Relaxed structures: P6/mmm NbAu2(10-11) on Fm-3m K2Te(110)

6 cells of NbAu2(10-11) on 3 of K2Te(110), with [10-1-2] along [1-1-2]; the film is strained by +2.3% and +0.9% in the plane and −1.5% along its normal. The learned potential PET-MAD placed the film on the substrate, for up to three pairs of terminations. DFT then relaxed up to 6 Å on each side of the interface, with the rest of the substrate held and the rest of the film rigid, and the same atoms of each slab alone.

The interface (72 Au, 42 K, 36 Nb and 21 Te atoms), relaxed in r2SCAN+rVV10:
171
Lattice="5.7496 8.1311 0 -11.4991 8.1311 0 0 0 44.8" pbc="T T F"
K -8.629 6.262 6.657
K -2.879 6.262 6.657
K 2.871 6.262 6.657
Te -5.755 8.13 6.726
Te -0.005 8.13 6.726
Te 5.744 8.13 6.726
K -8.63 9.998 6.66
K -2.88 9.998 6.66
K 2.869 9.998 6.66
Te -2.881 4.066 9.397
Te 2.869 4.066 9.397
Te -2.881 12.197 9.397
K -0.003 2.044 9.493
K -5.753 6.087 9.495
K -0.003 6.087 9.495
K -5.752 10.175 9.493
K -0.003 10.175 9.493
K -5.753 14.218 9.495
Te 0 0 12.32
K -2.875 2.033 12.32
K -8.624 6.098 12.32
K -2.875 6.098 12.32
K 2.875 6.098 12.32
Te -5.75 8.131 12.32
Te 0 8.131 12.32
K -8.624 10.164 12.32
K -2.875 10.164 12.32
K 0 2.033 15.195
Te -2.875 4.066 15.195
Te 2.875 4.066 15.195
K -5.75 6.098 15.195
K 0 6.098 15.195
K -5.75 10.164 15.195
K 0 10.164 15.195
Te -2.875 12.197 15.195
K -5.75 14.229 15.195
Te 0 0 18.07
K -2.875 2.033 18.07
K -8.624 6.098 18.07
K -2.875 6.098 18.07
K 2.875 6.098 18.07
Te -5.75 8.131 18.07
Te 0 8.131 18.07
K -8.624 10.164 18.07
K -2.875 10.164 18.07
K -5.719 6.111 20.761
K -5.739 10.337 20.761
K 0.055 1.999 20.87
Te -2.884 3.983 20.914
Te 2.829 4.125 20.876
Te -2.789 12.215 20.858
K -5.691 14.22 20.918
K 0.03 10.17 21.011
K -0.121 6.044 21.203
Te -5.69 8.296 23.423
K -8.538 9.998 23.628
K -8.461 6.089 23.755
Te -11.299 8.03 23.794
K -3.022 10.316 23.761
K -1.928 2.48 23.949
K -4.163 5.417 23.889
K 3.37 5.763 23.882
Te -0.809 7.176 24.794
Au -0.648 11.433 25.982
Au -5.924 8.054 26.191
Au 1.975 2.989 26.312
Au -2.057 5.223 26.318
Au -4.913 13.334 26.289
Au 2.732 8.129 26.367
Nb 0.042 0.162 26.745
Nb 1.03 5.73 26.81
Nb -2.774 8.317 26.846
Au -3.395 11.108 26.849
Au -0.704 2.981 26.937
Nb -7.55 5.702 26.931
Au -8.517 8.562 26.91
Au 0.105 8.768 26.928
Nb -6.592 11.114 26.87
Nb -3.697 3.012 26.959
Au -4.639 5.764 27.035
Au 3.978 5.763 26.965
Au -4.905 9.432 28.422
Au -1.07 6.754 28.513
Au -3.993 14.85 28.464
Au 3.733 9.417 28.573
Au -0.173 12.098 28.639
Au 2.761 4.031 28.657
Nb 0.968 1.483 28.797
Nb -6.65 6.986 28.87
Nb 1.912 6.954 28.883
Nb -1.897 9.605 28.868
Nb -5.724 12.357 28.912
Nb -2.823 4.258 28.954
Au 0.168 4.464 29.244
Au 4.977 7.142 29.275
Au -3.647 7.171 29.283
Au 1.15 9.841 29.274
Au -7.461 9.858 29.266
Au -2.744 12.587 29.258
Au -8.772 8.044 30.737
Au -3.992 10.742 30.737
Au -1.085 2.645 30.769
Au -4.929 5.358 30.785
Au 3.701 5.362 30.806
Au -0.145 8.047 30.781
Nb 1.953 2.892 31.181
Nb -1.857 5.627 31.202
Nb -5.689 8.338 31.182
Nb 2.935 8.33 31.192
Nb -0.922 11.021 31.201
Nb -4.736 13.761 31.187
Au 0.182 0.381 31.507
Au -3.651 3.091 31.507
Au -7.484 5.802 31.507
Au 1.14 5.802 31.507
Au -2.693 8.512 31.507
Au -6.526 11.223 31.507
Au -0.17 3.95 32.992
Au -4.003 6.661 32.992
Au 4.622 6.661 32.992
Au -7.836 9.371 32.992
Au 0.789 9.371 32.992
Au -3.044 12.081 32.992
Nb -1.937 1.452 33.364
Nb -5.77 4.162 33.364
Nb 2.854 4.162 33.364
Nb -9.603 6.872 33.364
Nb -0.979 6.872 33.364
Nb -4.812 9.583 33.364
Au 1.109 1.692 33.711
Au -2.724 4.402 33.711
Au -6.557 7.113 33.711
Au 2.068 7.113 33.711
Au -1.765 9.823 33.711
Au -5.598 12.533 33.711
Au 0.801 5.319 35.247
Au -3.032 8.029 35.247
Au 5.593 8.029 35.247
Au -6.865 10.74 35.247
Au 1.759 10.74 35.247
Au -2.074 13.45 35.247
Nb -0.978 2.807 35.632
Nb -4.811 5.517 35.632
Nb 3.813 5.517 35.632
Nb -8.644 8.227 35.632
Nb -0.02 8.227 35.632
Nb -3.853 10.938 35.632
Au 2.045 3.011 35.931
Au -1.788 5.722 35.931
Au -5.621 8.432 35.931
Au 3.003 8.432 35.931
Au -0.83 11.143 35.931
Au -4.663 13.853 35.931
Au 0.837 1.29 37.633
Au -2.996 4 37.633
Nb -0.059 4.102 37.629
Au -6.829 6.711 37.633
Au 1.796 6.711 37.633
Nb -3.892 6.813 37.629
Nb 4.733 6.812 37.629
Au -2.037 9.421 37.633
Nb -7.725 9.523 37.629
Nb 0.899 9.523 37.629
Au -5.87 12.132 37.633
Nb -2.934 12.233 37.629
Au -1.823 1.589 38.171
Au -5.656 4.3 38.171
Au 2.969 4.3 38.171
Au -9.489 7.01 38.171
Au -0.865 7.01 38.171
Au -4.698 9.721 38.171

The strained slab of P6/mmm NbAu2(10-11) alone (72 Au and 36 Nb atoms), relaxed in r2SCAN+rVV10:
108
Lattice="5.7496 8.1311 0 -11.4991 8.1311 0 0 0 25.6" pbc="T T F"
Au 1.816 2.694 7.101
Au -2.022 5.405 7.099
Au -5.851 8.121 7.097
Au 2.759 8.112 7.1
Au -1.047 10.843 7.099
Au -4.897 13.52 7.102
Nb 0.109 0.286 7.614
Nb -3.736 2.995 7.608
Au -0.83 3.026 7.615
Nb -7.553 5.693 7.608
Au -4.662 5.741 7.622
Nb 1.067 5.697 7.61
Au 3.964 5.74 7.621
Au -8.492 8.439 7.612
Nb -2.772 8.409 7.61
Au 0.115 8.445 7.61
Nb -6.606 11.121 7.61
Au -3.695 11.143 7.613
Au 2.754 4.023 9.307
Au -1.079 6.729 9.31
Au -4.917 9.444 9.312
Au 3.71 9.442 9.305
Au -0.119 12.156 9.316
Au -3.958 14.863 9.305
Nb 0.982 1.518 9.616
Nb -2.852 4.224 9.615
Nb -6.687 6.937 9.614
Nb 1.937 6.936 9.617
Nb -1.895 9.648 9.611
Nb -5.727 12.355 9.617
Au 0.172 4.435 9.987
Au -3.66 7.15 9.986
Au 4.962 7.148 9.986
Au -7.498 9.857 9.987
Au 1.129 9.856 9.984
Au -2.704 12.569 9.984
Au -1.097 2.643 11.515
Au -4.926 5.358 11.518
Au 3.696 5.354 11.516
Au -8.763 8.063 11.515
Au -0.138 8.066 11.516
Au -3.969 10.777 11.516
Nb 1.964 2.906 11.928
Nb -1.868 5.62 11.929
Nb -5.7 8.33 11.929
Nb 2.925 8.33 11.929
Nb -0.911 11.038 11.928
Nb -4.742 13.751 11.929
Au 0.183 0.387 12.245
Au -3.65 3.098 12.245
Au -7.483 5.808 12.245
Au 1.141 5.808 12.245
Au -2.691 8.518 12.245
Au -6.525 11.229 12.245
Au -0.168 3.956 13.73
Au -4.001 6.667 13.73
Au 4.623 6.667 13.73
Au -7.834 9.377 13.73
Au 0.79 9.377 13.73
Au -3.043 12.088 13.73
Nb -1.936 1.458 14.102
Nb -5.769 4.168 14.102
Nb 2.856 4.168 14.102
Nb -9.602 6.878 14.102
Nb -0.977 6.878 14.102
Nb -4.811 9.589 14.102
Au 1.111 1.698 14.449
Au -2.723 4.408 14.449
Au -6.556 7.119 14.449
Au 2.069 7.119 14.449
Au -1.764 9.829 14.449
Au -5.597 12.54 14.449
Au 0.802 5.325 15.985
Au -3.031 8.036 15.985
Au 5.594 8.036 15.985
Au -6.864 10.746 15.985
Au 1.761 10.746 15.985
Au -2.072 13.456 15.985
Nb -0.977 2.813 16.37
Nb -4.81 5.523 16.37
Nb 3.814 5.523 16.37
Nb -8.643 8.234 16.37
Nb -0.019 8.234 16.37
Nb -3.852 10.944 16.37
Au 2.046 3.018 16.669
Au -1.787 5.728 16.669
Au -5.62 8.438 16.669
Au 3.004 8.438 16.669
Au -0.829 11.149 16.669
Au -4.662 13.859 16.669
Au 0.839 1.296 18.371
Au -2.995 4.006 18.371
Nb -0.057 4.108 18.366
Au -6.827 6.717 18.371
Au 1.797 6.717 18.371
Nb -3.891 6.819 18.366
Nb 4.734 6.819 18.366
Au -2.036 9.427 18.371
Nb -7.724 9.529 18.366
Nb 0.901 9.529 18.366
Au -5.869 12.138 18.371
Nb -2.932 12.239 18.366
Au -1.822 1.596 18.909
Au -5.655 4.306 18.909
Au 2.97 4.306 18.909
Au -9.488 7.016 18.909
Au -0.863 7.016 18.909
Au -4.696 9.727 18.909
